Relaxed crystal structures

PtIn2I8 (C2/m), relaxed in r2SCAN+rVV10:
{"group": "C2/m", "cell": {"a": 14.209, "b": 8.226, "c": 7.86, "beta": 94.55}, "sites": [["Pt", "2a", 0, 0, 0], ["In", "4i", 0.2166, 0, 0.3401], ["I", "4i", 0.1642, 0, 0.6619], ["I", "4i", 0.4023, 0, 0.3142], ["I", "8j", 0.1133, 0.2277, 0.1311]]}

PtI2 (Im-3m), relaxed in r2SCAN+rVV10:
{"group": "Im-3m", "cell": {"a": 10.925}, "sites": [["Pt", "12d", 0.25, 0, 0.5], ["I", "24h", 0, 0.2603, 0.2603]]}

PtI2 (R-3), relaxed in r2SCAN+rVV10:
{"group": "R-3", "cell": {"a": 14.275, "c": 5.101}, "sites": [["Pt", "9d", 0.5, 0, 0.5], ["I", "18f", 0.1829, -0.0357, 0.2191]]}

PtI2 (P41212), relaxed in r2SCAN+rVV10:
{"group": "P4_12_12", "cell": {"a": 5.235, "c": 14}, "sites": [["Pt", "4a", 0.1983, 0.1983, 0], ["I", "8b", 0.4961, -0.1193, 0.0907]]}
